Relaxed structures: amorphous Tb1O0.91N0.39 on 4H-SiC

The learned potential PET-MAD made the insulator by melting and quenching. DFT then relaxed each cell, the stacks only partly.

A periodic stack with two interfaces, and hydrogen caps where the channel is cut (C120H24N19O45Si120Tb41), relaxed in r2SCAN:
369
Lattice="9.2284 5.328 0 -9.2284 5.328 0 0 0 47.3295" pbc="T T T"
Si 4.585 2.654 0.038
Si 3.168 5.275 0.049
Si 0.061 10.617 0.058
Si -3.076 5.33 0.347
C -3.096 1.811 0.605
C -0.024 1.777 0.611
C 3.031 1.806 0.632
C 4.706 4.424 0.645
C -4.626 4.455 0.62
C -1.501 4.459 0.581
C 1.544 4.457 0.604
C -3.083 7.109 0.649
C -0.012 7.122 0.592
C 3.064 7.067 0.617
C 1.598 9.729 0.634
C -1.507 9.765 0.633
Si -0.006 1.772 2.503
Si 3.058 1.784 2.514
Si -4.624 4.437 2.542
Si -1.525 4.441 2.538
Si 1.54 4.447 2.499
Si 4.637 4.441 2.51
Si 0.007 7.112 2.488
Si 3.072 7.096 2.491
Si 6.146 7.1 2.49
Si -1.533 9.767 2.503
Si 1.551 9.753 2.501
Si -3.076 7.112 2.558
C -1.538 0.888 3.142
C 1.538 0.888 3.142
C -6.152 3.552 3.142
C -3.076 3.552 3.142
C 0 3.552 3.142
C 3.076 3.552 3.142
C 6.152 3.552 3.142
C -4.614 6.216 3.142
C -1.538 6.216 3.142
C 1.538 6.216 3.142
C 4.614 6.216 3.142
C 0 8.88 3.142
Si -1.538 0.888 5.036
Si 1.538 0.888 5.036
Si -6.152 3.552 5.036
Si -3.076 3.552 5.036
Si 0 3.552 5.036
Si 3.076 3.552 5.036
Si 6.152 3.552 5.036
Si -4.614 6.216 5.036
Si -1.538 6.216 5.036
Si 1.538 6.216 5.036
Si 4.614 6.216 5.036
Si 0 8.88 5.036
C -3.076 1.776 5.666
C 0 1.776 5.666
C 3.076 1.776 5.666
C -7.69 4.44 5.666
C -4.614 4.44 5.666
C -1.538 4.44 5.666
C 1.538 4.44 5.666
C 4.614 4.44 5.666
C 7.69 4.44 5.666
C -3.076 7.104 5.666
C 0 7.104 5.666
C 3.076 7.104 5.666
Si -3.076 1.776 7.554
Si 0 1.776 7.554
Si 3.076 1.776 7.554
Si -7.69 4.44 7.554
Si -4.614 4.44 7.554
Si -1.538 4.44 7.554
Si 1.538 4.44 7.554
Si 4.614 4.44 7.554
Si 7.69 4.44 7.554
Si -3.076 7.104 7.554
Si 0 7.104 7.554
Si 3.076 7.104 7.554
C 0 0 8.178
C -4.614 2.664 8.178
C -1.538 2.664 8.178
C 1.538 2.664 8.178
C 4.614 2.664 8.178
C -6.152 5.328 8.178
C -3.076 5.328 8.178
C 0 5.328 8.178
C 3.076 5.328 8.178
C 6.152 5.328 8.178
C -1.538 7.992 8.178
C 1.538 7.992 8.178
Si 0 0 10.071
Si -4.614 2.664 10.071
Si -1.538 2.664 10.071
Si 1.538 2.664 10.071
Si 4.614 2.664 10.071
Si -6.152 5.328 10.071
Si -3.076 5.328 10.071
Si 0 5.328 10.071
Si 3.076 5.328 10.071
Si 6.152 5.328 10.071
Si -1.538 7.992 10.071
Si 1.538 7.992 10.071
C -3.076 1.776 10.702
C 0 1.776 10.702
C 3.076 1.776 10.702
C -7.69 4.44 10.702
C -4.614 4.44 10.702
C -1.538 4.44 10.702
C 1.538 4.44 10.702
C 4.614 4.44 10.702
C 7.69 4.44 10.702
C -3.076 7.104 10.702
C 0 7.104 10.702
C 3.076 7.104 10.702
H -3.076 1.776 11.772
H 0 1.776 11.772
H 3.076 1.776 11.772
H -7.69 4.44 11.772
H -4.614 4.44 11.772
H -1.538 4.44 11.772
H 1.538 4.44 11.772
H 4.614 4.44 11.772
H 7.69 4.44 11.772
H -3.076 7.104 11.772
H 0 7.104 11.772
H 3.076 7.104 11.772
H -3.076 1.776 15.632
H 0 1.776 15.632
H 3.076 1.776 15.632
H -7.69 4.44 15.632
H -4.614 4.44 15.632
H -1.538 4.44 15.632
H 1.538 4.44 15.632
H 4.614 4.44 15.632
H 7.69 4.44 15.632
H -3.076 7.104 15.632
H 0 7.104 15.632
H 3.076 7.104 15.632
C -3.076 1.776 16.702
C 0 1.776 16.702
C 3.076 1.776 16.702
C -7.69 4.44 16.702
C -4.614 4.44 16.702
C -1.538 4.44 16.702
C 1.538 4.44 16.702
C 4.614 4.44 16.702
C 7.69 4.44 16.702
C -3.076 7.104 16.702
C 0 7.104 16.702
C 3.076 7.104 16.702
Si 0 0 17.333
Si -4.614 2.664 17.333
Si -1.538 2.664 17.333
Si 1.538 2.664 17.333
Si 4.614 2.664 17.333
Si -6.152 5.328 17.333
Si -3.076 5.328 17.333
Si 0 5.328 17.333
Si 3.076 5.328 17.333
Si 6.152 5.328 17.333
Si -1.538 7.992 17.333
Si 1.538 7.992 17.333
C 0 0 19.227
C -4.614 2.664 19.227
C -1.538 2.664 19.227
C 1.538 2.664 19.227
C 4.614 2.664 19.227
C -6.152 5.328 19.227
C -3.076 5.328 19.227
C 0 5.328 19.227
C 3.076 5.328 19.227
C 6.152 5.328 19.227
C -1.538 7.992 19.227
C 1.538 7.992 19.227
Si -3.076 1.776 19.85
Si 0 1.776 19.85
Si 3.076 1.776 19.85
Si -7.69 4.44 19.85
Si -4.614 4.44 19.85
Si -1.538 4.44 19.85
Si 1.538 4.44 19.85
Si 4.614 4.44 19.85
Si 7.69 4.44 19.85
Si -3.076 7.104 19.85
Si 0 7.104 19.85
Si 3.076 7.104 19.85
C -3.076 1.776 21.738
C 0 1.776 21.738
C 3.076 1.776 21.738
C -7.69 4.44 21.738
C -4.614 4.44 21.738
C -1.538 4.44 21.738
C 1.538 4.44 21.738
C 4.614 4.44 21.738
C 7.69 4.44 21.738
C -3.076 7.104 21.738
C 0 7.104 21.738
C 3.076 7.104 21.738
Si -1.538 0.888 22.369
Si 1.538 0.888 22.369
Si -6.152 3.552 22.369
Si -3.076 3.552 22.369
Si 0 3.552 22.369
Si 3.076 3.552 22.369
Si 6.152 3.552 22.369
Si -4.614 6.216 22.369
Si -1.538 6.216 22.369
Si 1.538 6.216 22.369
Si 4.614 6.216 22.369
Si 0 8.88 22.369
C -1.538 0.888 24.262
C 1.538 0.888 24.262
C -6.152 3.552 24.262
C -3.076 3.552 24.262
C 0 3.552 24.262
C 3.076 3.552 24.262
C 6.152 3.552 24.262
C -4.614 6.216 24.262
C -1.538 6.216 24.262
C 1.538 6.216 24.262
C 4.614 6.216 24.262
C 0 8.88 24.262
Si 0.011 1.771 24.86
Si 3.075 1.778 24.92
Si -4.633 4.439 24.91
Si -1.545 4.446 24.852
Si 1.541 4.437 24.89
Si 4.621 4.446 24.884
Si -3.086 7.102 24.888
Si 0.008 7.103 24.912
Si 3.071 7.114 24.903
Si 6.148 7.09 24.857
Si -1.534 9.75 24.915
Si 1.541 9.763 24.922
C 0.01 1.772 26.777
C 3.068 1.792 26.814
C -7.696 4.445 26.803
C -4.653 4.416 26.791
C -1.57 4.44 26.78
C 1.532 4.427 26.763
C 4.633 4.474 26.754
C -3.107 7.09 26.765
C 0.001 7.073 26.805
C 3.076 7.116 26.77
C 6.165 7.063 26.778
C -1.523 9.72 26.827
Si -1.538 2.649 27.051
Si 3.071 5.343 27.331
Si 4.604 2.716 27.368
Si -3.158 5.315 27.391
Si 0.005 5.288 27.386
Si -1.557 7.904 27.42
Si 4.631 7.961 27.428
Si 0.012 10.646 27.425
Si 1.537 2.684 27.489
Si -6.182 5.344 27.514
Si 6.191 5.289 27.465
Si 1.539 8 27.511
O -0.007 0.123 29.049
O 4.659 2.927 29
O -0.091 5.145 29.024
O -3.216 5.338 29.02
O 3.042 5.328 28.955
O 4.801 7.856 29.029
O 1.413 2.67 29.092
O 6.288 5.235 29.11
O -1.63 7.707 29.07
N -6.203 5.4 29.233
N 1.569 8.001 29.208
Tb -5.931 3.461 30.245
Tb 1.472 6.104 30.313
Tb -4.702 6.619 30.345
Tb -1.2 9.498 30.345
Tb 4.512 4.707 30.41
Tb -1.628 5.893 30.397
Tb 1.389 1.133 30.645
N 3.215 2.198 31.937
O 6.207 4.083 31.914
O -3.272 5.971 31.936
N -0.287 7.047 31.892
N 8.976 5.415 32.014
N 2.913 5.581 31.953
O -6.496 4.534 32.078
Tb -2.229 7.515 33.223
Tb 0.993 9.381 33.299
Tb 3.612 3.938 33.379
Tb 7.23 5.617 33.363
Tb -5.395 5.896 33.489
Tb 0.9 5.921 33.581
O -1.364 9.227 34.62
O -1.474 1.991 34.701
O 5.166 5.617 34.736
N -4.013 7.465 34.734
N 1.837 4.157 34.755
N -7.311 5.528 34.767
O -1.215 6.213 34.863
O -4.409 4.218 35.058
N 1.638 7.481 35.054
Tb 0.731 2.125 35.174
Tb -3.44 2.28 35.698
Tb 5.889 3.943 35.993
Tb -3.076 5.816 35.999
Tb -6.417 3.986 36.138
Tb -0.168 7.617 36.315
Tb 2.529 5.554 36.379
O -2.613 3.74 37.339
O 4.064 7.417 37.27
O 0.489 2.017 37.357
O 4.099 4.097 37.446
O -2.442 7.726 37.432
O 6.744 5.711 37.644
O 0.768 6.009 37.617
O 0.652 9.336 37.708
N -5.526 5.563 37.813
Tb -1.35 2.278 38.54
Tb -7.667 5.924 38.51
Tb 4.789 5.824 38.748
Tb -4.693 7.544 38.701
Tb -4.179 4.057 38.795
Tb -1.315 9.22 38.916
Tb 0.533 5.744 39.726
O -0.426 0.609 39.971
O 2.599 2.244 40.041
N -3.488 2.182 40.133
O -0.793 7.444 40.112
O -0.503 3.741 40.162
N 5.731 3.887 40.186
O -3.416 5.609 40.219
O 2.818 5.738 40.152
Tb 0.678 2.094 41.423
Tb 3.624 3.928 41.48
Tb 6.693 5.641 41.518
Tb -2.567 7.386 41.526
Tb -2.474 3.955 41.63
Tb 3.731 7.365 41.562
N -1.351 2.157 42.76
O -4.404 3.519 42.792
N 4.606 5.708 42.793
O 1.914 7.558 42.807
O -4.604 7.816 42.822
O 1.754 3.764 42.947
O -1.306 5.59 42.88
N -1.629 9.14 42.94
O -7.777 6.053 43.068
Tb 8.665 5.581 44.032
Tb -0.358 7.427 44.105
Tb -0.254 3.773 44.222
Tb 2.423 5.882 44.227
Tb 2.896 1.955 44.3
Tb -6.348 3.826 44.318
Tb -3.364 2.015 44.381
Tb 5.773 3.785 44.437
N 6.494 5.519 45.543
N 1.478 7.798 45.47
O 1.342 2.773 45.645
O 0.078 5.439 45.589
N 4.332 8.144 45.611
O -1.599 2.839 45.665
O -6.124 5.523 45.684
O -4.665 7.835 45.746
O -1.757 7.954 45.684
O 3.389 5.014 45.788
O -8.924 5.193 45.811
Si 6.25 5.379 47.226
Si 1.545 7.948 47.184
Si -1.566 2.663 47.31
Si 1.482 2.692 47.302
Si -6.165 5.374 47.321
Si 0.049 5.389 47.269
Si -1.55 8.008 47.316
Si 4.55 7.987 47.273

A periodic stack with two interfaces, and hydrogen caps where the channel is cut (C120H24N19O45Si120Tb41), relaxed in r2SCAN:
369
Lattice="9.2284 5.328 0 -9.2284 5.328 0 0 0 47.4377" pbc="T T T"
Si 1.443 2.744 0.012
Si -0.025 5.347 0.027
Si 3.119 5.332 0.042
Si 6.164 5.312 -0.001
Si 1.481 7.926 0.087
Si -6.154 5.317 0.381
C -0.026 1.794 0.621
C 3.005 1.79 0.594
C -4.596 4.441 0.559
C -1.55 4.424 0.597
C 4.627 4.388 0.598
C 1.543 4.482 0.641
C 7.734 4.474 0.593
C -3.113 7.105 0.571
C 3.075 7.111 0.621
C 6.095 7.114 0.559
C -0.064 7.099 0.676
C 1.537 9.742 0.655
Si -0.013 1.78 2.506
Si 3.065 1.786 2.542
Si -4.6 4.432 2.518
Si -1.541 4.44 2.484
Si 4.625 4.423 2.491
Si 7.699 4.448 2.489
Si 1.535 4.45 2.52
Si -3.078 7.107 2.464
Si -0.018 7.096 2.524
Si 3.085 7.101 2.503
Si 6.135 7.107 2.469
Si 1.53 9.761 2.566
C -1.538 0.888 3.142
C 1.538 0.888 3.142
C -6.152 3.552 3.142
C -3.076 3.552 3.142
C 0 3.552 3.142
C 3.076 3.552 3.142
C 6.152 3.552 3.142
C -4.614 6.216 3.142
C -1.538 6.216 3.142
C 1.538 6.216 3.142
C 4.614 6.216 3.142
C 0 8.88 3.142
Si -1.538 0.888 5.036
Si 1.538 0.888 5.036
Si -6.152 3.552 5.036
Si -3.076 3.552 5.036
Si 0 3.552 5.036
Si 3.076 3.552 5.036
Si 6.152 3.552 5.036
Si -4.614 6.216 5.036
Si -1.538 6.216 5.036
Si 1.538 6.216 5.036
Si 4.614 6.216 5.036
Si 0 8.88 5.036
C -3.076 1.776 5.666
C 0 1.776 5.666
C 3.076 1.776 5.666
C -7.69 4.44 5.666
C -4.614 4.44 5.666
C -1.538 4.44 5.666
C 1.538 4.44 5.666
C 4.614 4.44 5.666
C 7.69 4.44 5.666
C -3.076 7.104 5.666
C 0 7.104 5.666
C 3.076 7.104 5.666
Si -3.076 1.776 7.554
Si 0 1.776 7.554
Si 3.076 1.776 7.554
Si -7.69 4.44 7.554
Si -4.614 4.44 7.554
Si -1.538 4.44 7.554
Si 1.538 4.44 7.554
Si 4.614 4.44 7.554
Si 7.69 4.44 7.554
Si -3.076 7.104 7.554
Si 0 7.104 7.554
Si 3.076 7.104 7.554
C 0 0 8.178
C -4.614 2.664 8.178
C -1.538 2.664 8.178
C 1.538 2.664 8.178
C 4.614 2.664 8.178
C -6.152 5.328 8.178
C -3.076 5.328 8.178
C 0 5.328 8.178
C 3.076 5.328 8.178
C 6.152 5.328 8.178
C -1.538 7.992 8.178
C 1.538 7.992 8.178
Si 0 0 10.071
Si -4.614 2.664 10.071
Si -1.538 2.664 10.071
Si 1.538 2.664 10.071
Si 4.614 2.664 10.071
Si -6.152 5.328 10.071
Si -3.076 5.328 10.071
Si 0 5.328 10.071
Si 3.076 5.328 10.071
Si 6.152 5.328 10.071
Si -1.538 7.992 10.071
Si 1.538 7.992 10.071
C -3.076 1.776 10.702
C 0 1.776 10.702
C 3.076 1.776 10.702
C -7.69 4.44 10.702
C -4.614 4.44 10.702
C -1.538 4.44 10.702
C 1.538 4.44 10.702
C 4.614 4.44 10.702
C 7.69 4.44 10.702
C -3.076 7.104 10.702
C 0 7.104 10.702
C 3.076 7.104 10.702
H -3.076 1.776 11.772
H 0 1.776 11.772
H 3.076 1.776 11.772
H -7.69 4.44 11.772
H -4.614 4.44 11.772
H -1.538 4.44 11.772
H 1.538 4.44 11.772
H 4.614 4.44 11.772
H 7.69 4.44 11.772
H -3.076 7.104 11.772
H 0 7.104 11.772
H 3.076 7.104 11.772
H -3.076 1.776 15.632
H 0 1.776 15.632
H 3.076 1.776 15.632
H -7.69 4.44 15.632
H -4.614 4.44 15.632
H -1.538 4.44 15.632
H 1.538 4.44 15.632
H 4.614 4.44 15.632
H 7.69 4.44 15.632
H -3.076 7.104 15.632
H 0 7.104 15.632
H 3.076 7.104 15.632
C -3.076 1.776 16.702
C 0 1.776 16.702
C 3.076 1.776 16.702
C -7.69 4.44 16.702
C -4.614 4.44 16.702
C -1.538 4.44 16.702
C 1.538 4.44 16.702
C 4.614 4.44 16.702
C 7.69 4.44 16.702
C -3.076 7.104 16.702
C 0 7.104 16.702
C 3.076 7.104 16.702
Si 0 0 17.333
Si -4.614 2.664 17.333
Si -1.538 2.664 17.333
Si 1.538 2.664 17.333
Si 4.614 2.664 17.333
Si -6.152 5.328 17.333
Si -3.076 5.328 17.333
Si 0 5.328 17.333
Si 3.076 5.328 17.333
Si 6.152 5.328 17.333
Si -1.538 7.992 17.333
Si 1.538 7.992 17.333
C 0 0 19.227
C -4.614 2.664 19.227
C -1.538 2.664 19.227
C 1.538 2.664 19.227
C 4.614 2.664 19.227
C -6.152 5.328 19.227
C -3.076 5.328 19.227
C 0 5.328 19.227
C 3.076 5.328 19.227
C 6.152 5.328 19.227
C -1.538 7.992 19.227
C 1.538 7.992 19.227
Si -3.076 1.776 19.85
Si 0 1.776 19.85
Si 3.076 1.776 19.85
Si -7.69 4.44 19.85
Si -4.614 4.44 19.85
Si -1.538 4.44 19.85
Si 1.538 4.44 19.85
Si 4.614 4.44 19.85
Si 7.69 4.44 19.85
Si -3.076 7.104 19.85
Si 0 7.104 19.85
Si 3.076 7.104 19.85
C -3.076 1.776 21.738
C 0 1.776 21.738
C 3.076 1.776 21.738
C -7.69 4.44 21.738
C -4.614 4.44 21.738
C -1.538 4.44 21.738
C 1.538 4.44 21.738
C 4.614 4.44 21.738
C 7.69 4.44 21.738
C -3.076 7.104 21.738
C 0 7.104 21.738
C 3.076 7.104 21.738
Si -1.538 0.888 22.369
Si 1.538 0.888 22.369
Si -6.152 3.552 22.369
Si -3.076 3.552 22.369
Si 0 3.552 22.369
Si 3.076 3.552 22.369
Si 6.152 3.552 22.369
Si -4.614 6.216 22.369
Si -1.538 6.216 22.369
Si 1.538 6.216 22.369
Si 4.614 6.216 22.369
Si 0 8.88 22.369
C -1.538 0.888 24.262
C 1.538 0.888 24.262
C -6.152 3.552 24.262
C -3.076 3.552 24.262
C 0 3.552 24.262
C 3.076 3.552 24.262
C 6.152 3.552 24.262
C -4.614 6.216 24.262
C -1.538 6.216 24.262
C 1.538 6.216 24.262
C 4.614 6.216 24.262
C 0 8.88 24.262
Si -0.002 1.778 24.887
Si 3.068 1.786 24.861
Si -7.678 4.444 24.896
Si -4.604 4.425 24.883
Si -1.521 4.441 24.913
Si 1.54 4.442 24.902
Si 4.624 4.447 24.892
Si -3.091 7.088 24.864
Si 0.004 7.099 24.912
Si 3.066 7.108 24.914
Si 6.148 7.099 24.933
Si -1.523 9.759 24.911
C 3.059 1.822 26.719
C -3.14 7.043 26.729
C -0.01 1.787 26.762
C -4.566 4.393 26.759
C -1.478 4.439 26.828
C 1.569 4.443 26.799
C -7.617 4.477 26.773
C 4.659 4.461 26.79
C -0.003 7.094 26.815
C 3.039 7.108 26.827
C -1.477 9.723 26.821
C 6.144 7.087 26.893
Si 4.592 2.679 27.326
Si -6.037 5.394 27.315
Si -1.614 7.886 27.346
Si -1.516 2.659 27.44
Si 1.512 2.664 27.393
Si -3.046 5.268 27.408
Si 3.106 5.327 27.403
Si -9.13 5.369 27.442
Si 0.078 5.338 27.512
Si 6.237 5.266 27.475
Si 4.552 7.985 27.482
Si 1.494 8.06 27.485
O -5.633 5.641 28.876
O -1.914 7.663 28.944
O 1.451 2.671 29.047
O 4.529 2.784 28.981
O -1.508 2.663 29.108
O -2.945 5.167 29.069
O 6.444 5.155 29.128
O 3.148 5.292 29.077
N -8.947 5.454 29.132
O 0.223 5.33 29.179
O 4.37 7.944 29.153
N 1.363 8.254 29.2
Tb -0.767 9.097 30.015
Tb 3.021 3.443 30.282
Tb -6.845 4.826 30.299
Tb 5.927 6.916 30.294
Tb -3.595 6.816 30.391
Tb 2.326 6.848 30.429
Tb -1.401 4.612 30.506
Tb -0.025 1.646 30.672
O 2.061 1.511 31.547
O -1.677 6.579 31.602
O -4.686 5.292 31.736
O -0.464 10.365 31.711
O 4.333 6.481 31.846
N -2.035 2.79 31.857
O 4.546 3.109 31.923
O 2.384 8.582 31.922
Tb -4.719 3.296 32.78
Tb -5.603 6.84 33.132
Tb 0.912 9.883 33.29
Tb 4.443 4.951 33.613
Tb -1.287 6.644 33.816
Tb -1.319 2.758 34.183
N -0.273 4.757 34.312
O -6.069 4.725 34.397
N 0.25 1.01 34.489
O -3.609 2.993 34.726
O -3.381 6.54 34.749
N -0.013 8.417 34.711
N 3.301 3.224 34.76
O 3.171 6.362 34.814
O 5.881 4.83 35.299
Tb 1.614 4.75 35.506
Tb -4.409 4.736 35.838
Tb 2.015 8.026 35.806
Tb 8.285 5.007 35.865
Tb 1.842 1.591 35.999
Tb -4.067 8.092 36.084
Tb 5.377 6.726 36.617
N -1.762 1.674 36.715
O -5.335 6.427 37.07
N 1.064 3.312 37.294
N -5.549 3.364 37.32
O 1.579 6.405 37.271
N -8.368 5.345 37.436
O -3.088 8.531 38.078
Tb -0.391 1.745 38.384
Tb -6.497 5.031 38.564
Tb 0.452 5.022 38.619
N 5.007 6.091 39.031
Tb 3.035 7.144 38.952
Tb 4.361 3.93 39.263
Tb -1.573 8.618 39.642
O -0.435 3.428 40.033
O 2.08 5.212 40.08
O -0.771 6.545 40.081
O 8.352 5.412 40.247
N 2.021 8.732 40.28
O 3.28 2.217 40.545
N 5.847 3.84 40.922
Tb 6.388 6.059 40.986
Tb -1.717 4.838 41.336
Tb 1.46 3.296 41.431
Tb -8.258 4.946 41.632
Tb 1.063 6.896 41.616
Tb -4.486 7.729 42.185
O -2.776 3.217 42.467
N 0.018 4.804 42.726
O -3.028 6.135 42.675
O 0.738 1.609 42.818
N 0.266 8.655 42.898
O 2.936 3.305 43.225
O 6.801 5.946 43.216
O 2.682 6.536 43.258
O -6.116 5.082 43.49
Tb -1.106 2.472 43.736
Tb -4.019 4.403 43.998
Tb 2.234 8.473 44.244
Tb 1.657 4.827 44.476
Tb 4.804 6.171 44.465
Tb -1.443 6.359 44.474
Tb -1.164 9.831 44.54
Tb 2.465 1.568 44.596
N 4.396 8.096 45.483
N -2.972 5.308 45.61
O -4.989 7.69 45.706
N -1.61 8.102 45.679
O -1.582 2.54 45.755
O 1.332 2.928 45.807
O 3.265 5.341 45.843
O 6.213 5.275 45.805
O -8.821 5.445 45.76
O 0.021 5.375 45.822
O 1.327 7.869 45.936
Si 4.552 8.009 47.236
Si -3.043 5.347 47.295
Si -4.654 7.933 47.292
Si 0.07 0.046 47.404
Si -1.582 2.65 47.374
Si -1.576 8.016 47.359
